Relaxed structures from a DFT study of the intrinsic stacking fault on (111) in a random zinc-blende GaAs0.25P0.75 alloy

They can include metastable forms and reference structures, such as a clean host or a free molecule. Learned potentials proposed many of the starting structures, and made any amorphous part.

The alloy (18 As, 72 Ga and 54 P atoms), relaxed in r2SCAN:
144
Lattice="11.6765 -6.7414 0 0 13.4829 0 -1.9461 1.1236 19.1007" pbc="T T T"
Ga 7.786 -4.483 0.403
Ga 1.998 -1.1 0.448
Ga 5.841 -1.139 0.389
Ga 9.712 -1.12 0.36
Ga 7.712 2.216 0.362
Ga -0.004 2.319 0.419
Ga 3.893 2.255 0.408
Ga 1.959 5.621 0.409
Ga 5.835 5.605 0.404
Ga -0.004 8.935 0.38
Ga 3.969 8.952 0.44
Ga 9.685 5.642 0.451
P 1.965 -1.107 2.814
P 5.817 -1.148 2.77
As 9.733 -1.148 2.8
P 0.004 2.246 2.804
P 3.878 2.257 2.79
As 7.749 2.263 2.803
P 1.966 5.609 2.797
P 5.816 5.618 2.786
P 9.733 5.643 2.817
As 0.027 9.009 2.819
P 3.926 8.982 2.819
P 7.773 8.975 2.784
Ga 3.904 0.014 3.545
Ga 7.763 6.731 3.534
Ga 5.852 -3.376 3.596
Ga 9.718 -3.443 3.604
Ga 0.016 0.008 3.587
Ga 7.725 -0.033 3.591
Ga 1.943 3.368 3.588
Ga 5.77 3.404 3.626
Ga 9.723 3.426 3.641
Ga 0.052 6.723 3.636
Ga 3.891 6.742 3.595
Ga 2.025 10.151 3.618
P 9.732 -3.377 5.965
P 0.011 0.002 5.961
As 3.887 -0.001 5.979
As 7.787 -0.008 6.017
P 1.947 3.389 5.959
P 5.821 3.387 5.997
P 9.742 3.381 6.003
P 3.869 6.733 5.966
As 7.775 6.728 5.959
P 0.027 6.75 5.99
P 1.954 10.112 5.989
P 5.836 10.104 5.968
Ga 9.771 -5.604 6.729
Ga -0.002 4.503 6.706
Ga 5.783 7.876 6.732
Ga 7.781 -2.315 6.807
Ga 9.791 1.147 6.785
Ga 1.905 1.163 6.767
Ga 5.827 1.177 6.832
Ga 7.782 4.443 6.807
Ga 3.887 4.501 6.778
Ga 1.957 7.873 6.768
Ga 0.008 11.248 6.767
Ga 3.901 11.185 6.799
P 1.977 1.117 9.13
As 0.004 4.512 9.137
P 3.91 4.475 9.147
P 1.951 7.888 9.141
P 0.005 11.22 9.137
P 3.895 -2.249 9.163
P 7.763 -2.23 9.172
P 5.831 1.13 9.191
P 9.732 1.147 9.157
P 7.784 4.456 9.176
As 5.815 7.864 9.166
As 9.736 7.853 9.157
Ga 9.681 -1.08 9.948
Ga 0.068 2.218 9.936
Ga 2.011 5.653 9.906
Ga 0.009 8.983 9.934
Ga 1.944 12.357 9.883
Ga 7.776 -4.44 9.994
Ga 5.822 -1.116 9.959
Ga 3.89 2.244 9.962
Ga 7.778 2.23 9.96
Ga 5.844 5.561 9.97
Ga 9.732 5.555 9.959
Ga 3.842 9.02 9.99
P 5.845 -1.119 12.339
P 9.686 -1.089 12.311
P 3.913 2.245 12.338
P 7.77 2.239 12.326
As 1.972 5.631 12.338
P 5.848 5.609 12.34
P 9.706 5.599 12.326
P -0.002 8.992 12.301
P 7.756 9.001 12.347
As 1.954 12.341 12.324
As -0.002 2.245 12.354
P 3.903 8.992 12.355
Ga 5.828 -3.353 13.142
Ga 9.675 -3.319 13.083
Ga 3.935 0.02 13.149
Ga 7.766 0.012 13.137
Ga 5.842 3.373 13.123
Ga 9.72 3.353 13.057
Ga 7.778 6.745 13.103
Ga -0.052 6.764 13.078
Ga 1.951 10.045 13.147
Ga 2 3.344 13.185
Ga 3.956 6.773 13.163
Ga -0.05 13.437 13.157
As 9.718 -3.371 15.51
P 0.017 -0.009 15.513
P 3.894 0 15.519
P 7.746 0 15.514
P 1.979 3.353 15.544
P 5.811 3.365 15.491
As 9.726 3.367 15.484
As 0.015 6.744 15.514
P 3.923 6.752 15.533
P 7.76 6.752 15.473
P 1.98 10.11 15.509
P 5.823 10.114 15.517
Ga 7.724 4.526 16.237
Ga 3.899 -2.241 16.306
Ga 7.727 -2.226 16.333
Ga 1.956 1.116 16.321
Ga 5.819 1.132 16.304
Ga 9.678 1.088 16.345
Ga 3.897 4.503 16.31
Ga 9.723 7.797 16.268
Ga 2.005 7.897 16.34
Ga 5.85 7.878 16.326
Ga 0.059 11.245 16.272
Ga 0.052 4.46 16.35
As 9.731 -5.599 18.711
P 3.909 -2.252 18.695
P 7.768 -2.233 18.706
P 1.968 1.135 18.71
P 5.818 1.11 18.681
P 9.728 1.087 18.71
P 0.013 4.506 18.727
P 3.866 4.501 18.688
As 7.75 4.493 18.676
P 1.963 7.856 18.72
P 5.821 7.879 18.716
As 0.044 11.22 18.708

The alloy (18 As, 72 Ga and 54 P atoms), relaxed in r2SCAN:
144
Lattice="11.6765 -6.7414 0 0 13.4829 0 0 -2.2472 19.1004" pbc="T T T"
Ga 0.002 2.324 0.343
Ga 1.964 5.625 0.345
Ga 7.789 -4.488 0.397
Ga 5.84 -1.127 0.4
Ga 9.706 -1.111 0.361
Ga 7.705 2.207 0.424
Ga 3.89 2.25 0.416
Ga 5.846 5.611 0.417
Ga 9.677 5.651 0.449
Ga 0.002 8.928 0.435
Ga 3.967 8.948 0.428
Ga 1.998 -1.098 0.46
P 7.765 -4.516 2.775
P 1.961 -1.135 2.831
P 5.822 -1.117 2.785
As 9.701 -1.097 2.804
As 0.007 2.233 2.787
P 3.909 2.233 2.801
P 7.745 2.242 2.798
As 1.978 5.646 2.797
P 5.859 5.614 2.806
P 9.709 5.607 2.812
P 0.01 9 2.806
P 3.918 8.991 2.801
Ga 5.848 -3.36 3.542
Ga 9.709 3.35 3.521
Ga 11.667 -6.807 3.597
Ga 9.676 -3.398 3.586
Ga 3.895 -0.005 3.6
Ga 7.712 0.028 3.629
Ga 1.998 3.359 3.627
Ga 5.827 3.375 3.597
Ga 7.784 6.739 3.601
Ga 0.001 6.794 3.648
Ga 3.969 6.777 3.625
Ga 1.97 10.104 3.587
As 5.831 -3.374 5.978
As 9.735 -3.377 6.013
P 0.003 -0.003 5.96
P 3.896 0.018 5.967
P 7.767 0.012 5.999
P 1.974 3.384 5.984
P 5.812 3.364 5.968
As 9.723 3.351 5.951
P 0.016 6.749 6.008
P 3.899 6.74 5.993
P 7.775 6.733 5.971
P 1.96 10.107 5.961
Ga 1.944 1.136 6.703
Ga 7.73 4.504 6.729
Ga 0.041 11.25 6.72
Ga 9.725 -5.685 6.802
Ga 3.852 -2.209 6.769
Ga 7.772 -2.196 6.831
Ga 5.836 1.132 6.781
Ga 9.729 1.07 6.806
Ga 0.061 4.516 6.787
Ga 3.901 4.502 6.772
Ga 5.843 7.814 6.803
Ga 1.955 7.875 6.774
P 3.922 -2.251 9.132
As 1.948 1.145 9.134
P 5.855 1.107 9.149
P 3.894 4.519 9.144
P 1.95 7.853 9.141
P 9.707 -5.6 9.17
P 7.777 -2.24 9.19
P 9.729 1.088 9.175
P 0 4.519 9.158
As 7.759 4.495 9.164
P 5.838 7.866 9.166
As 0.004 11.227 9.151
Ga 11.625 -4.45 9.947
Ga 2.013 -1.15 9.935
Ga 3.956 2.284 9.907
Ga 1.953 5.615 9.937
Ga 3.89 8.988 9.886
Ga 7.766 -4.485 9.959
Ga 5.837 -1.126 9.961
Ga 9.723 -1.139 9.958
Ga 7.791 2.191 9.97
Ga 5.786 5.649 9.99
Ga 9.721 5.672 9.993
Ga 0 8.93 9.958
P 7.792 -4.493 12.338
P 11.632 -4.463 12.311
P 5.865 -1.128 12.338
P 9.717 -1.132 12.325
P 7.796 2.235 12.338
P 11.653 2.228 12.325
As 3.918 2.257 12.338
P 1.944 5.621 12.303
P 9.702 5.624 12.348
As 3.903 8.969 12.325
As 1.947 -1.128 12.354
P 5.849 5.617 12.356
Ga 11.621 -6.693 13.083
Ga 9.712 -3.358 13.135
Ga 7.791 0.002 13.127
Ga 11.666 -0.016 13.057
Ga 1.893 3.393 13.076
Ga 9.724 3.369 13.107
Ga 3.898 6.675 13.15
Ga 7.773 6.757 13.139
Ga 5.884 -3.352 13.151
Ga 3.952 -0.03 13.183
Ga 5.903 3.397 13.161
Ga 1.9 10.064 13.156
As 11.661 -6.743 15.509
P 5.84 -3.368 15.521
P 9.688 -3.364 15.51
P 3.935 -0.019 15.541
P 7.758 -0.002 15.498
As 11.667 0.003 15.485
As 1.959 3.379 15.511
P 5.873 3.375 15.53
P 9.704 3.373 15.478
P 3.926 6.744 15.512
P 7.766 6.745 15.514
P 1.965 10.1 15.511
Ga 9.667 -5.59 16.323
Ga 3.9 -2.256 16.322
Ga 11.619 -2.275 16.341
Ga 7.762 -2.232 16.309
Ga 2.006 1.088 16.328
Ga 5.848 1.131 16.327
Ga 9.668 1.15 16.265
Ga 11.669 4.419 16.26
Ga 3.96 4.527 16.328
Ga 7.796 4.508 16.319
Ga 2 7.872 16.28
Ga 5.846 7.875 16.311
P 9.706 -5.593 18.693
P 7.761 -2.251 18.688
P 11.667 -2.274 18.705
P 3.911 -2.236 18.712
P 1.974 1.134 18.696
P 5.819 1.128 18.713
As 9.694 1.111 18.714
P 3.925 4.486 18.703
P 7.767 4.51 18.705
As 1.982 7.848 18.72
P 5.857 7.868 18.702
As 0.001 11.244 18.699

The alloy (18 As, 72 Ga and 54 P atoms), relaxed in r2SCAN:
144
Lattice="11.6765 -6.7414 0 0 13.4829 0 1.9461 1.1236 19.1004" pbc="T T T"
Ga 1.967 5.618 0.337
Ga 11.673 -4.417 0.405
Ga 2.007 -1.103 0.447
Ga 5.84 -1.138 0.4
Ga 9.71 -1.123 0.412
Ga 3.893 2.247 0.418
Ga 7.716 2.217 0.426
Ga 11.67 2.196 0.373
Ga 5.843 5.61 0.414
Ga 3.973 8.953 0.372
Ga 7.788 8.999 0.419
Ga 9.667 5.643 0.451
P 11.663 -4.494 2.784
P 5.847 -1.117 2.784
P 9.704 -1.142 2.785
P 3.898 2.23 2.804
P 7.755 2.25 2.801
As 11.651 2.267 2.811
As 1.958 5.595 2.785
P 5.858 5.602 2.801
P 9.694 5.628 2.816
As 3.935 9.007 2.814
P 7.801 8.99 2.807
P 1.967 12.386 2.815
Ga 7.78 0.007 3.544
Ga 11.663 6.737 3.518
Ga 9.734 -3.374 3.593
Ga 3.917 0.001 3.6
Ga 11.625 -0.033 3.588
Ga 1.938 3.3 3.598
Ga 5.828 3.364 3.596
Ga 9.657 3.401 3.62
Ga 3.948 6.722 3.634
Ga 7.77 6.753 3.604
Ga 1.954 10.168 3.638
Ga 5.915 10.156 3.629
As 11.672 6.729 5.949
P 9.724 -3.38 5.967
P 3.908 0 5.969
As 7.773 -0.005 5.979
As 11.683 -0.01 6.014
P 1.951 3.365 5.96
P 5.835 3.388 5.965
P 9.713 3.384 5.992
P 7.756 6.738 5.972
P 3.92 6.752 5.989
P 1.964 10.123 6.001
P 5.847 10.115 5.996
Ga 1.988 1.139 6.726
Ga 3.888 4.506 6.709
Ga 9.677 7.875 6.729
Ga 7.792 -2.299 6.805
Ga 11.673 -2.317 6.802
Ga 5.798 1.164 6.774
Ga 9.717 1.174 6.825
Ga 11.675 4.443 6.798
Ga 7.778 4.502 6.776
Ga 2.007 7.889 6.786
Ga 5.845 7.875 6.774
Ga 3.901 11.248 6.775
P 5.866 1.118 9.136
As 3.892 4.514 9.138
P 7.799 4.475 9.145
P 5.839 7.889 9.145
P 3.895 11.221 9.143
P 7.785 -2.249 9.167
P 11.652 -2.232 9.17
As 1.949 1.112 9.155
P 9.72 1.128 9.185
P 11.674 4.456 9.17
P 1.945 7.888 9.157
As 9.705 7.863 9.163
Ga 5.835 -1.125 9.887
Ga 3.958 2.221 9.938
Ga 1.892 5.662 9.948
Ga 5.901 5.653 9.907
Ga 3.898 8.984 9.939
Ga 11.667 -4.441 9.993
Ga 9.712 -1.116 9.958
Ga 7.782 2.244 9.96
Ga 11.667 2.23 9.956
Ga 9.737 5.559 9.968
Ga 7.733 9.018 9.991
Ga 1.945 12.298 9.959
P 11.651 -4.485 12.346
As 5.85 -1.14 12.327
P 9.74 -1.119 12.338
P 7.811 2.246 12.336
P 11.663 2.239 12.324
As 5.867 5.632 12.339
P 9.746 5.606 12.338
P 1.901 5.652 12.313
P 3.892 8.993 12.304
P 1.923 12.341 12.326
As 3.894 2.249 12.355
P 7.8 8.989 12.356
Ga 9.724 -3.353 13.139
Ga 11.657 0.013 13.138
Ga 1.89 3.422 13.085
Ga 9.736 3.371 13.127
Ga 11.672 6.744 13.106
Ga 3.839 6.764 13.079
Ga 5.847 10.047 13.146
Ga 1.935 10.095 13.056
Ga 3.844 -0.043 13.154
Ga 7.833 0.023 13.151
Ga 5.899 3.345 13.184
Ga 7.854 6.769 13.16
P 9.719 -3.368 15.514
P 3.908 -0.006 15.509
P 7.792 0.006 15.521
P 11.631 0.001 15.515
As 1.927 3.369 15.513
P 5.879 3.352 15.543
P 9.701 3.363 15.497
As 3.902 6.743 15.514
P 7.822 6.743 15.529
P 11.65 6.75 15.477
As 1.934 10.109 15.483
P 5.875 10.113 15.506
Ga 11.608 4.525 16.245
Ga 7.799 -2.236 16.299
Ga 11.616 -2.22 16.34
Ga 1.936 1.053 16.274
Ga 5.849 1.114 16.318
Ga 9.714 1.137 16.326
Ga 3.947 4.451 16.337
Ga 7.794 4.499 16.328
Ga 1.883 7.829 16.344
Ga 5.905 7.892 16.319
Ga 9.741 7.881 16.324
Ga 3.945 11.247 16.259
P 7.816 -2.244 18.685
P 11.656 -2.226 18.716
As 1.943 1.137 18.72
P 5.863 1.133 18.707
P 9.716 1.116 18.711
P 3.912 4.493 18.707
P 7.767 4.496 18.713
As 11.632 4.491 18.685
P 1.93 7.827 18.709
P 5.871 7.85 18.691
P 9.71 7.887 18.713
As 3.929 11.223 18.691

The alloy (18 As, 72 Ga and 54 P atoms), relaxed in r2SCAN:
144
Lattice="11.6765 -6.7414 0 0 13.4829 0 0 -2.2472 19.1004" pbc="T T T"
Ga 9.72 1.05 0.343
Ga 0.002 4.468 0.323
Ga 1.95 7.79 0.346
Ga 9.668 -5.585 0.401
Ga 3.952 -2.213 0.412
Ga 7.773 -2.238 0.383
Ga 5.856 1.134 0.393
Ga 2.009 1.153 0.419
Ga 3.904 4.493 0.397
Ga 7.72 4.536 0.414
Ga 5.826 7.875 0.389
Ga 0.003 11.237 0.448
P 9.705 -5.627 2.777
P 7.752 -2.251 2.763
P 3.905 -2.221 2.785
P 1.969 1.119 2.799
P 5.833 1.124 2.783
As 9.705 1.114 2.781
As 0.004 4.463 2.769
P 3.925 4.484 2.785
P 7.757 4.523 2.787
As 1.969 7.864 2.794
P 5.848 7.862 2.772
P 0.008 11.271 2.809
Ga 5.826 -3.38 3.535
Ga 9.718 3.43 3.532
Ga 11.67 -6.708 3.568
Ga 9.666 -3.4 3.554
Ga 3.907 0.005 3.589
Ga 7.725 -0.036 3.615
Ga 2.009 3.349 3.601
Ga 5.848 3.359 3.587
Ga 3.956 6.709 3.613
Ga 7.776 6.752 3.588
Ga 1.961 10.174 3.598
Ga 11.675 -0.01 3.655
P 0.002 0.019 5.949
As 5.824 -3.38 5.981
As 9.734 -3.373 5.999
P 3.895 0.019 5.969
P 7.77 -0.002 5.996
P 1.975 3.387 5.976
P 5.818 3.358 5.97
As 9.725 3.363 5.967
P 0.015 6.739 6.02
P 3.898 6.727 5.992
P 7.775 6.732 5.971
P 1.958 10.123 5.976
Ga 1.945 1.143 6.706
Ga 7.728 4.506 6.742
Ga 0.04 11.27 6.726
Ga 9.722 -5.677 6.801
Ga 3.853 -2.205 6.783
Ga 7.77 -2.206 6.835
Ga 5.84 1.125 6.78
Ga 9.728 1.068 6.803
Ga 0.061 4.509 6.797
Ga 3.903 4.493 6.778
Ga 5.84 7.807 6.804
Ga 1.955 7.876 6.769
P 3.923 -2.252 9.143
As 1.949 1.145 9.137
P 5.859 1.102 9.149
P 3.895 4.513 9.148
P 1.951 7.851 9.139
P 9.707 -5.599 9.169
P 7.776 -2.246 9.192
P 9.729 1.086 9.173
P 0 4.513 9.165
As 7.759 4.494 9.174
P 5.836 7.861 9.167
As 0.005 11.234 9.156
Ga 2.014 -1.147 9.942
Ga 3.959 2.279 9.909
Ga 1.954 5.613 9.939
Ga 3.889 8.986 9.89
Ga 7.765 -4.489 9.96
Ga 11.625 -4.453 9.952
Ga 5.839 -1.127 9.967
Ga 9.722 -1.141 9.959
Ga 7.792 2.189 9.974
Ga 5.784 5.648 9.996
Ga 9.721 5.677 9.997
Ga 0.001 8.932 9.954
P 7.79 -4.491 12.338
P 11.632 -4.461 12.314
P 5.867 -1.125 12.343
P 9.717 -1.13 12.327
P 7.798 2.238 12.343
P 11.654 2.233 12.323
As 3.921 2.259 12.338
P 1.944 5.623 12.306
As 3.901 8.97 12.33
As 1.947 -1.121 12.36
P 5.848 5.62 12.362
P 9.703 5.632 12.352
Ga 11.621 -6.689 13.093
Ga 9.71 -3.359 13.135
Ga 7.792 0.003 13.134
Ga 11.665 -0.013 13.056
Ga 1.895 3.392 13.077
Ga 9.727 3.375 13.107
Ga 7.772 6.76 13.143
Ga 5.884 -3.351 13.151
Ga 3.954 -0.026 13.188
Ga 5.904 3.399 13.163
Ga 3.897 6.676 13.156
Ga 1.898 10.07 13.158
As 11.662 -6.739 15.521
P 5.841 -3.372 15.521
P 9.686 -3.374 15.511
P 3.939 -0.02 15.547
P 7.763 -0.006 15.505
As 11.666 -0.002 15.484
As 1.96 3.367 15.511
P 5.872 3.372 15.532
P 9.706 3.38 15.479
P 3.921 6.737 15.52
P 7.762 6.744 15.517
P 1.964 10.106 15.515
Ga 9.662 -5.597 16.331
Ga 3.907 -2.255 16.318
Ga 11.619 -2.286 16.323
Ga 7.765 -2.24 16.306
Ga 2.011 1.08 16.34
Ga 5.854 1.13 16.325
Ga 9.673 1.158 16.255
Ga 11.67 4.427 16.268
Ga 3.953 4.516 16.326
Ga 7.792 4.51 16.314
Ga 1.994 7.877 16.269
Ga 5.84 7.874 16.31
P 9.701 -5.604 18.692
P 7.764 -2.261 18.673
P 11.668 -2.286 18.67
P 3.922 -2.234 18.696
P 1.977 1.125 18.7
P 5.831 1.126 18.699
As 9.698 1.123 18.69
P 3.916 4.474 18.69
P 7.759 4.514 18.687
As 1.977 7.856 18.694
P 5.849 7.868 18.689
As 0.001 11.262 18.7

The alloy (18 As, 72 Ga and 54 P atoms), relaxed in r2SCAN:
144
Lattice="11.6765 -6.7414 0 0 13.4829 0 1.9461 1.1236 19.1003" pbc="T T T"
Ga 11.672 -2.281 0.319
Ga 9.72 1.063 0.337
Ga 1.954 7.793 0.333
Ga 3.955 -2.217 0.426
Ga 7.771 -2.249 0.391
Ga 5.85 1.136 0.382
Ga 2.014 1.151 0.405
Ga 3.904 4.493 0.401
Ga 7.729 4.532 0.423
Ga 11.673 4.482 0.447
Ga 5.827 7.881 0.397
Ga 9.663 7.904 0.406
P 7.75 -2.269 2.775
As 11.672 -2.291 2.764
P 1.976 1.115 2.78
P 5.823 1.131 2.766
As 9.704 1.139 2.773
P 3.926 4.483 2.79
P 7.773 4.517 2.802
P 11.676 4.511 2.809
As 1.975 7.873 2.775
P 5.851 7.873 2.783
P 9.699 7.863 2.782
P 3.91 11.256 2.806
Ga 11.674 6.764 3.51
Ga 9.667 -3.4 3.603
Ga 3.907 0.006 3.589
Ga 7.722 -0.035 3.55
Ga 11.676 -0.009 3.594
Ga 2.002 3.34 3.591
Ga 5.858 3.361 3.586
Ga 9.724 3.434 3.613
Ga 3.955 6.718 3.601
Ga 7.771 6.747 3.591
Ga 5.826 10.105 3.6
Ga 1.955 10.174 3.607
P 9.71 -3.384 5.98
P 3.904 0.003 5.971
As 7.761 -0.012 5.991
As 11.692 -0.003 6.025
P 1.961 3.376 5.964
P 5.843 3.384 5.968
P 9.727 3.389 5.994
P 7.759 6.736 5.973
As 11.674 6.737 5.953
P 3.923 6.753 5.976
P 1.964 10.121 5.989
P 5.828 10.102 5.985
Ga 1.99 1.148 6.731
Ga 3.898 4.511 6.713
Ga 9.675 7.873 6.743
Ga 7.774 -2.308 6.807
Ga 11.671 -2.316 6.797
Ga 5.792 1.163 6.788
Ga 9.716 1.173 6.82
Ga 11.684 4.448 6.803
Ga 7.786 4.5 6.776
Ga 2.016 7.893 6.793
Ga 5.844 7.869 6.777
Ga 3.895 11.247 6.775
P 5.865 1.119 9.147
As 3.898 4.518 9.141
P 7.805 4.474 9.146
P 5.84 7.887 9.147
P 3.894 11.222 9.143
P 7.778 -2.252 9.169
P 11.653 -2.231 9.166
As 1.952 1.118 9.161
P 9.721 1.129 9.182
P 11.68 4.459 9.173
P 1.951 7.892 9.162
As 9.707 7.863 9.175
Ga 5.832 -1.126 9.893
Ga 3.958 2.225 9.945
Ga 1.894 5.663 9.947
Ga 5.907 5.652 9.91
Ga 3.901 8.985 9.944
Ga 11.668 -4.437 9.999
Ga 9.71 -1.117 9.951
Ga 7.784 2.244 9.964
Ga 11.668 2.231 9.955
Ga 9.74 5.557 9.973
Ga 7.731 9.017 9.996
Ga 1.947 12.301 9.962
As 5.845 -1.144 12.332
P 9.735 -1.122 12.333
P 7.811 2.243 12.34
P 11.661 2.238 12.324
P 1.899 5.649 12.312
As 5.866 5.627 12.34
P 9.743 5.604 12.343
P 3.89 8.992 12.308
P 1.921 12.342 12.329
P 11.648 -4.482 12.352
As 3.891 2.248 12.363
P 7.793 8.987 12.361
Ga 9.716 -3.353 13.141
Ga 7.83 0.018 13.149
Ga 11.655 0.011 13.132
Ga 1.889 3.423 13.095
Ga 9.737 3.37 13.133
Ga 11.67 6.746 13.107
Ga 3.84 6.761 13.077
Ga 1.934 10.096 13.058
Ga 3.842 -0.043 13.16
Ga 5.9 3.343 13.189
Ga 7.851 6.768 13.163
Ga 5.842 10.044 13.157
P 9.708 -3.366 15.516
P 3.909 -0.002 15.515
P 7.79 0.001 15.519
P 11.633 -0.001 15.509
As 1.932 3.376 15.523
P 5.888 3.352 15.549
P 9.71 3.364 15.504
As 3.908 6.741 15.512
P 7.821 6.745 15.531
P 11.652 6.757 15.478
As 1.938 10.111 15.485
P 5.869 10.11 15.52
Ga 11.619 4.533 16.244
Ga 7.787 -2.236 16.31
Ga 11.607 -2.224 16.327
Ga 1.938 1.058 16.274
Ga 5.855 1.113 16.315
Ga 9.713 1.129 16.312
Ga 3.96 4.455 16.338
Ga 7.803 4.504 16.326
Ga 1.889 7.826 16.326
Ga 5.903 7.888 16.327
Ga 9.737 7.882 16.319
Ga 3.943 11.253 16.267
P 7.794 -2.245 18.689
P 11.643 -2.235 18.687
As 1.942 1.145 18.708
P 5.869 1.129 18.691
P 9.711 1.105 18.681
P 3.923 4.496 18.698
P 7.78 4.501 18.7
As 11.641 4.496 18.674
P 1.936 7.824 18.673
P 5.867 7.844 18.691
P 9.703 7.883 18.695
As 3.925 11.23 18.692

The alloy (18 As, 72 Ga and 54 P atoms), relaxed in r2SCAN:
144
Lattice="11.6765 -6.7414 0 0 13.4829 0 -1.9461 1.1236 19.1004" pbc="T T T"
Ga 9.724 1.061 0.345
Ga -0.001 4.467 0.336
Ga 1.95 7.791 0.342
Ga 9.676 -5.58 0.404
Ga 3.955 -2.222 0.413
Ga 7.771 -2.248 0.387
Ga 5.855 1.139 0.374
Ga 2.005 1.153 0.405
Ga 3.906 4.49 0.399
Ga 7.729 4.523 0.41
Ga 5.821 7.881 0.389
Ga -0.002 11.233 0.463
P 7.747 -2.265 2.77
P 3.908 -2.233 2.788
P 1.964 1.118 2.78
P 5.829 1.135 2.756
As 9.709 1.136 2.783
As 0.001 4.461 2.787
P 3.929 4.476 2.788
P 7.77 4.504 2.783
As 1.97 7.87 2.786
P 5.839 7.871 2.772
P 9.718 7.863 2.779
P 0 11.266 2.831
Ga 3.905 0.005 3.534
Ga 7.775 6.742 3.521
Ga 9.661 -3.399 3.593
Ga 0.005 0.03 3.58
Ga 7.719 -0.033 3.556
Ga 2.013 3.336 3.602
Ga 5.858 3.358 3.594
Ga 9.719 3.436 3.612
Ga 0 6.743 3.644
Ga 3.949 6.704 3.603
Ga 5.823 10.105 3.588
Ga 1.958 10.176 3.609
P 9.72 -3.364 5.965
P 0.008 0.013 5.965
As 3.882 -0.002 5.98
As 7.787 -0.008 6
P 1.958 3.386 5.977
P 5.841 3.373 5.984
P 9.742 3.381 5.993
P 3.88 6.726 5.98
As 7.78 6.727 5.96
P 0.017 6.759 6.003
P 1.942 10.115 5.99
P 5.826 10.097 5.971
Ga 9.768 -5.593 6.731
Ga -0.004 4.506 6.704
Ga 5.788 7.874 6.747
Ga 7.77 -2.31 6.809
Ga 1.906 1.162 6.782
Ga 5.829 1.17 6.831
Ga 9.781 1.152 6.795
Ga 7.787 4.441 6.808
Ga 3.906 4.491 6.78
Ga 1.957 7.872 6.766
Ga 3.893 11.183 6.799
Ga 0 11.254 6.771
P 1.975 1.116 9.143
As 0.003 4.513 9.135
P 3.917 4.471 9.148
P 1.95 7.888 9.14
P 0 11.224 9.14
P 7.758 -2.227 9.174
P 5.831 1.128 9.19
P 9.726 1.15 9.163
P 7.784 4.457 9.177
As 5.816 7.865 9.178
As 9.734 7.859 9.161
P 3.889 11.234 9.164
Ga 9.679 -1.079 9.948
Ga 0.067 2.222 9.943
Ga 2.014 5.651 9.901
Ga 0.008 8.985 9.935
Ga 1.941 12.355 9.89
Ga 7.776 -4.436 10.001
Ga 5.817 -1.116 9.96
Ga 3.893 2.242 9.965
Ga 7.774 2.231 9.964
Ga 5.848 5.559 9.976
Ga 9.73 5.56 9.962
Ga 3.839 9.02 9.994
P 5.845 -1.122 12.339
P 9.688 -1.093 12.312
P 3.921 2.244 12.342
P 7.771 2.238 12.329
As 1.977 5.628 12.334
P 5.854 5.605 12.345
P 9.708 5.6 12.329
P 0.001 8.991 12.302
As 1.957 12.338 12.33
As 0.002 2.247 12.361
P 3.904 8.99 12.36
P 7.759 9.001 12.355
Ga 5.827 -3.354 13.144
Ga 9.677 -3.319 13.095
Ga 7.766 0.01 13.134
Ga 5.846 3.371 13.134
Ga 9.722 3.353 13.057
Ga 7.78 6.745 13.108
Ga -0.05 6.761 13.075
Ga 3.939 0.019 13.152
Ga 2.008 3.344 13.186
Ga 3.959 6.77 13.161
Ga 1.951 10.044 13.157
Ga -0.047 13.438 13.158
As 9.715 -3.366 15.524
P 0.016 -0.004 15.513
P 3.895 0.002 15.521
P 7.74 -0.003 15.51
P 1.99 3.353 15.546
P 5.815 3.365 15.505
As 9.721 3.368 15.484
As 0.012 6.741 15.51
P 3.925 6.748 15.53
P 7.757 6.755 15.479
P 1.972 10.111 15.521
P 5.815 10.116 15.518
Ga 7.728 4.531 16.247
Ga 3.893 -2.236 16.305
Ga 7.716 -2.224 16.331
Ga 1.959 1.116 16.317
Ga 5.82 1.13 16.31
Ga 9.672 1.084 16.327
Ga 0.064 4.456 16.341
Ga 3.906 4.505 16.319
Ga 9.721 7.797 16.268
Ga 2.006 7.888 16.326
Ga 5.844 7.882 16.323
Ga 0.045 11.252 16.271
As 9.729 -5.599 18.7
P 3.903 -2.245 18.682
P 7.756 -2.232 18.693
P 1.975 1.131 18.694
P 5.823 1.106 18.679
P 9.721 1.083 18.676
P 0.028 4.499 18.702
P 3.886 4.501 18.689
As 7.758 4.495 18.678
P 1.969 7.843 18.69
P 5.814 7.883 18.7
As 0.027 11.229 18.697
